Relaxed point defects in Bi2In2Se5 (P-3m1)

Each is one defect in a periodic cell, named by the atoms that it adds and removes. Nearby atoms may have rearranged, and its site needn't be the most stable one. Unless it was free, the lattice is the bulk crystal's, which may come from another functional.

One Se vacancy (Bi14In14Se34), relaxed in r2SCAN+rVV10:
62
Lattice="8.3135 -7.1997 0 2.0784 10.7995 0 10.3919 17.9992 16.3265" pbc="T T T"
Se 6.336 -3.442 0.047
Se 2.113 3.715 0.042
Se 4.341 0.058 0.057
In 10.371 5.316 1.127
In 8.448 2.502 1.55
In 6.307 -1.176 1.65
In 6.262 6.038 1.616
In 4.082 9.686 1.569
In 4.169 2.39 1.663
In 2.086 5.987 1.657
Se 6.28 1.218 3.17
Se 4.133 4.774 3.205
Se 6.281 8.503 3.184
Se 10.402 8.496 3.21
Se 10.431 1.111 3.283
Se 8.316 4.833 3.344
Se 4.255 12.093 3.292
Bi 10.354 3.646 5.234
Bi 8.323 7.212 5.205
Bi 12.54 7.169 5.22
Bi 6.271 10.815 5.197
Bi 10.431 10.752 5.2
Bi 6.31 3.65 5.26
Bi 4.136 7.246 5.262
Se 12.509 2.413 6.737
Se 10.396 6.005 6.738
Se 6.284 6.018 6.772
Se 8.346 9.598 6.764
Se 12.507 9.648 6.774
Se 6.242 13.231 6.773
Se 10.409 13.243 6.763
Se 10.375 8.356 9.563
Se 14.542 8.368 9.554
Se 8.277 11.951 9.552
Se 12.438 12.001 9.563
Se 10.388 15.594 9.588
Se 14.5 15.581 9.555
Se 8.275 19.186 9.589
Bi 10.352 10.847 11.127
Bi 14.513 10.784 11.13
Bi 8.244 14.43 11.106
Bi 12.461 14.387 11.121
Bi 16.648 14.353 11.065
Bi 14.474 17.949 11.066
Bi 10.429 17.954 11.092
Se 16.529 9.506 13.034
Se 12.468 16.766 12.982
Se 10.353 20.488 13.043
Se 10.382 13.103 13.116
Se 14.503 13.096 13.142
Se 16.651 16.825 13.121
Se 14.504 20.381 13.157
In 14.521 15.561 14.711
In 18.698 15.612 14.669
In 16.614 19.209 14.663
In 14.477 22.775 14.677
In 16.702 11.914 14.758
In 12.335 19.097 14.777
In 10.413 16.283 15.2
Se 18.67 17.884 16.285
Se 16.442 21.541 16.27
Se 14.448 25.041 16.28
